Relaxed surfaces of ThMg16Al12 (I-43m)

Miller indices refer to the conventional cell with roughly a = 10.5 Å. A slab's termination, or an adsorbate's site, needn't be the most stable one. Unless it was free, the lattice is the bulk crystal's, which may come from another functional.

A (110) slab (24 Al, 32 Mg and 2 Th atoms), relaxed in r2SCAN:
58
Lattice="9.1102 0 0 -3.0367 8.5892 0 0 0 28.9533" pbc="T T F"
Mg 6.317 0.026 7.834
Mg -2.081 5.965 7.834
Mg 2.009 2.842 8.061
Al 4.739 4.323 8.059
Al 2.497 5.909 8.059
Mg 7.564 2.872 8.172
Mg 0.187 8.089 8.172
Mg 0.268 0.379 8.502
Al 4.738 1.921 9.314
Al 0.232 5.107 9.314
Al 4.731 6.69 9.509
Mg 7.186 0.895 10.706
Al 2.465 1.126 10.71
Al 0.24 2.699 10.71
Mg 6.409 4.265 10.689
Mg -1.552 7.074 10.706
Mg 1.885 7.464 10.689
Th 3.022 4.274 10.837
Al 4.737 1.909 12.124
Al 0.221 5.102 12.124
Al 4.719 6.674 12.185
Mg 0.23 0.325 12.848
Mg 7.56 2.919 13.131
Mg 0.232 8.101 13.131
Mg 1.907 2.697 13.517
Al 4.731 4.259 13.519
Al 2.438 5.88 13.519
Mg 6.296 0.173 13.698
Mg -1.936 5.993 13.698
Mg 4.138 1.699 15.256
Mg 0.223 4.467 15.256
Al 8.512 1.585 15.434
Mg 4.944 6.991 15.436
Al -1.343 8.553 15.434
Mg 6.305 3.806 15.823
Mg 1.487 7.213 15.823
Mg 3.267 4.62 16.105
Al 6.294 0.808 16.829
Al 1.682 2.379 16.768
Al -1.337 6.203 16.829
Th 6.059 8.569 18.117
Mg 4.522 2.779 18.248
Mg 1.113 5.189 18.248
Al 5.502 5.421 18.243
Al 3.277 6.994 18.243
Mg 7.958 3.17 18.264
Mg 0.336 8.56 18.264
Al 1.694 2.396 19.444
Al 6.306 0.813 19.64
Al -1.335 6.216 19.64
Mg 3.305 4.673 20.451
Mg 6.26 3.794 20.782
Mg 1.49 7.167 20.782
Al 1.702 0.029 20.895
Al -0.54 1.614 20.895
Mg 5.046 7.136 20.892
Mg 3.992 1.67 21.119
Mg 0.244 4.321 21.119

A (100) slab (24 Al, 32 Mg and 2 Th atoms), relaxed in r2SCAN:
58
Lattice="10.5195 0 0 0 10.5195 0 0 0 25.5497" pbc="T T F"
Al 9.545 0.975 7.768
Al 0.975 9.545 7.768
Mg 6.754 0.348 8.524
Mg 7.244 3.276 8.509
Mg 10.172 3.766 8.524
Mg 0.348 6.754 8.524
Mg 3.276 7.244 8.509
Mg 3.766 10.172 8.524
Al 4.423 2.391 9.237
Al 2.391 4.423 9.237
Al 8.129 6.097 9.237
Al 6.097 8.129 9.237
Mg 1.497 1.497 9.424
Mg 9.023 9.023 9.424
Th 5.26 5.26 10.335
Mg 9.078 1.442 10.482
Mg 1.442 9.078 10.482
Al 6.256 2.337 11.25
Al 8.183 4.264 11.25
Al 2.337 6.256 11.25
Al 4.264 8.183 11.25
Mg 3.786 0.431 11.535
Mg 0.431 3.786 11.535
Mg 10.088 6.734 11.535
Mg 6.734 10.088 11.535
Mg 3.312 3.312 12.144
Mg 7.207 7.207 12.144
Al 0.981 0.981 12.305
Al 9.539 9.539 12.305
Al 6.24 4.279 13.245
Al 4.279 6.24 13.245
Mg 8.572 1.948 13.405
Mg 1.948 8.572 13.405
Mg 5.691 1.474 14.014
Mg 9.045 4.828 14.014
Mg 1.474 5.691 14.014
Mg 4.828 9.045 14.014
Al 2.923 0.996 14.3
Al 0.996 2.923 14.3
Al 9.523 7.596 14.3
Al 7.596 9.523 14.3
Mg 3.818 3.818 15.068
Mg 6.701 6.701 15.068
Th 0 0 15.214
Mg 6.756 3.763 16.126
Mg 3.763 6.756 16.126
Al 7.65 0.837 16.313
Al 9.683 2.869 16.313
Al 0.837 7.65 16.313
Al 2.869 9.683 16.313
Mg 4.912 1.494 17.026
Mg 1.984 1.984 17.041
Mg 1.494 4.912 17.026
Mg 9.026 5.608 17.026
Mg 8.535 8.535 17.041
Mg 5.608 9.026 17.026
Al 4.285 4.285 17.782
Al 6.235 6.235 17.782

A (211) slab (36 Al, 48 Mg and 3 Th atoms), relaxed in r2SCAN with the first 29 atoms held:
87
Lattice="9.1102 0 0 0 14.8768 0 0 0 27.8487" pbc="T T F"
Mg 0.229 5.052 12.105
Mg 0.229 9.825 12.105
Mg 0.307 0 12.591
Th 6.073 0 12.591
Al 7.762 2.745 12.569
Al 7.762 12.132 12.569
Mg 3.266 4.491 12.754
Mg 3.266 10.386 12.754
Mg 6.303 5.334 12.915
Mg 6.303 9.543 12.915
Al 3.28 1.391 13.395
Al 3.28 13.485 13.395
Mg 4.126 7.438 13.482
Al 8.527 7.438 13.716
Al 5.49 2.745 14.176
Al 5.49 12.132 14.176
Mg 1.089 2.947 14.293
Mg 1.089 11.929 14.293
Al 1.689 6.047 14.52
Al 1.689 8.83 14.52
Al 7.762 1.353 14.979
Al 7.762 13.523 14.979
Mg 1.489 0 15.347
Mg 7.995 4.708 15.309
Al 6.316 7.438 15.279
Mg 7.995 10.169 15.309
Mg 4.526 5.052 15.508
Mg 4.526 9.825 15.508
Mg 4.959 0 15.744
Mg 6.319 2.393 7.989
Mg 6.319 12.484 7.989
Al 4.764 4.76 8.297
Al 4.764 10.117 8.297
Mg 0.336 3.144 8.398
Th 3.079 7.438 8.385
Mg 6.43 7.438 8.376
Mg 0.336 11.733 8.398
Mg 3.251 1.997 8.463
Mg 3.251 12.88 8.463
Mg 0.964 0 9.01
Al 0.284 6.1 9.15
Al 0.284 8.777 9.15
Al 5.474 0 9.359
Al 2.524 4.706 9.868
Al 2.524 10.171 9.868
Mg 7.198 4.533 9.962
Mg 7.198 10.344 9.962
Al 7.814 1.401 10.24
Al 7.814 13.475 10.24
Al 4.745 6.091 10.714
Al 4.745 8.786 10.714
Al 3.246 0 10.946
Mg 4.928 2.743 10.932
Mg 4.928 12.134 10.932
Mg 1.503 2.376 11.145
Mg 7.601 7.438 11.084
Mg 1.503 12.501 11.145
Mg 1.899 7.438 11.467
Mg 3.274 2.381 16.432
Mg 3.274 12.496 16.432
Al 1.692 4.692 16.89
Th 9.109 7.438 16.907
Al 1.692 10.185 16.89
Mg 3.371 7.438 16.991
Mg 6.285 2.94 17.058
Mg 6.285 11.937 17.058
Mg 0.204 2.069 17.2
Mg 0.204 12.807 17.2
Al 6.327 6.031 17.686
Al 6.327 8.846 17.686
Mg 7.097 0 17.79
Al 2.498 0 18.034
Al 8.58 4.672 18.551
Al 8.58 10.205 18.551
Mg 4.155 4.472 18.715
Mg 4.155 10.405 18.715
Al 4.681 1.428 18.895
Al 4.681 13.449 18.895
Al 1.788 6.063 19.301
Al 1.788 8.814 19.301
Al 0.287 0 19.529
Mg 1.838 2.681 19.542
Mg 1.838 12.196 19.542
Mg 7.554 2.246 19.793
Mg 4.594 7.438 19.82
Mg 7.554 12.631 19.793
Mg 7.785 7.438 19.951

A (411) slab (60 Al, 80 Mg and 5 Th atoms), relaxed in r2SCAN with the first 45 atoms held:
145
Lattice="14.8768 0 0 -7.4384 15.7793 0 0 0 27.671" pbc="T T F"
Mg 2.731 2.397 11.678
Mg 12.146 2.397 11.678
Al -6.047 15.264 11.681
Al 6.047 15.264 11.681
Mg 0 7.302 11.929
Al -2.745 11.512 12.385
Al 2.745 11.512 12.385
Mg 0 15.681 12.423
Al 7.438 8.465 12.769
Mg 4.491 4.499 12.891
Mg 10.386 4.499 12.891
Mg -5.052 12.802 13.404
Mg 5.052 12.802 13.404
Th 0 1.753 13.498
Al -1.391 4.66 13.511
Al 1.391 4.66 13.511
Al 7.438 11.017 13.671
Mg 0 12.45 13.749
Mg 7.438 3.87 13.826
Mg -2.947 7.012 13.779
Mg 2.947 7.012 13.779
Al -1.353 9.545 13.776
Al 1.353 9.545 13.776
Al 2.745 0.122 13.937
Al 12.132 0.122 13.937
Mg 5.334 1.621 13.872
Mg 9.543 1.621 13.872
Mg -2.386 14.258 13.919
Mg 2.386 14.258 13.919
Al 6.047 6.497 14.16
Al 8.83 6.497 14.16
Mg 4.708 9.41 14.157
Mg 10.169 9.41 14.157
Mg 7.438 14.315 14.408
Al 2.745 2.746 14.864
Al 12.132 2.746 14.864
Mg 0 6.914 14.902
Al 0 15.478 15.248
Mg -2.947 11.512 15.37
Mg 2.947 11.512 15.37
Mg 5.052 4.036 15.884
Mg 9.825 4.036 15.884
Th 7.438 8.766 15.978
Al 6.047 11.673 15.99
Al 8.83 11.673 15.99
Al 0 10.302 7.869
Mg 3.163 6.152 8.046
Mg 11.714 6.152 8.046
Mg -2.476 14.48 8.444
Mg 2.476 14.48 8.444
Th 7.438 3.467 8.666
Mg 0 5.791 8.726
Al 6.069 6.34 8.73
Al 8.808 6.34 8.73
Mg 4.489 8.797 8.738
Mg 10.387 8.797 8.738
Al 0 12.882 8.695
Mg 1.98 3.363 8.797
Mg 12.897 3.363 8.797
Al 6.08 11.273 8.806
Al 8.797 11.273 8.806
Mg 7.438 14.008 8.817
Mg 2.356 0.28 8.994
Mg 12.521 0.28 8.994
Al 4.792 1.741 8.978
Al 10.085 1.741 8.978
Al -1.446 8.363 9.096
Al 1.446 8.363 9.096
Mg -2.63 11.227 9.113
Mg 2.63 11.227 9.113
Mg 7.438 0.178 9.471
Mg 7.438 8.753 9.796
Al 4.671 4.346 9.919
Al 10.206 4.346 9.919
Al 0 1.466 10.178
Mg -4.585 13.248 10.276
Mg 4.585 13.248 10.276
Mg -2.387 5.742 10.925
Mg 2.387 5.742 10.925
Al -1.383 13.434 11.045
Al 1.383 13.434 11.045
Al 0 4.019 11.146
Th 0 10.579 11.102
Al 6.089 2.5 11.334
Al 8.788 2.5 11.334
Mg 7.438 5.446 11.331
Mg 7.438 12.562 11.331
Mg -2.997 15.73 11.316
Mg 2.997 15.73 11.316
Mg 5.05 7.269 11.42
Mg 9.827 7.269 11.42
Al -2.713 8.878 11.435
Al 2.713 8.878 11.435
Mg 5.314 10.376 11.386
Mg 9.563 10.376 11.386
Al 7.438 2.296 16.161
Al 1.361 0.778 16.268
Al 13.516 0.778 16.268
Mg 0 3.641 16.319
Mg -2.081 8.664 16.343
Mg 2.081 8.664 16.343
Mg 0 10.893 16.31
Mg -4.518 14.041 16.286
Mg 4.518 14.041 16.286
Mg -2.37 5.502 16.356
Mg 2.37 5.502 16.356
Al 4.674 7.155 16.408
Al 10.203 7.155 16.408
Mg 4.663 0.671 16.574
Mg 10.214 0.671 16.574
Al -1.381 13.515 16.556
Al 1.381 13.515 16.556
Mg 7.438 5.564 16.811
Al 4.722 9.734 17.469
Al 10.155 9.734 17.469
Mg 7.438 13.866 17.581
Al 0 6.846 17.696
Mg 2.873 2.728 17.967
Mg 12.004 2.728 17.967
Th 7.438 0.047 18.409
Mg -2.398 11.009 18.446
Mg 2.398 11.009 18.446
Al 6.031 2.939 18.48
Al 8.845 2.939 18.48
Al 6.06 7.685 18.747
Al 8.817 7.685 18.747
Al 0 9.374 18.737
Mg 7.438 10.587 18.685
Mg 4.422 5.291 18.798
Mg 10.455 5.291 18.798
Mg -5.029 12.426 18.823
Mg 5.029 12.426 18.823
Al -2.663 14.067 18.864
Al 2.663 14.067 18.864
Mg -5.338 15.642 18.928
Mg 5.338 15.642 18.928
Mg 0 2.203 19.007
Al -1.36 4.92 19.016
Al 1.36 4.92 19.016
Mg -2.641 7.727 19.055
Mg 2.641 7.727 19.055
Mg 0 12.593 19.125
Al 4.636 0.914 19.472
Al 10.241 0.914 19.472
Mg 7.438 5.282 19.755
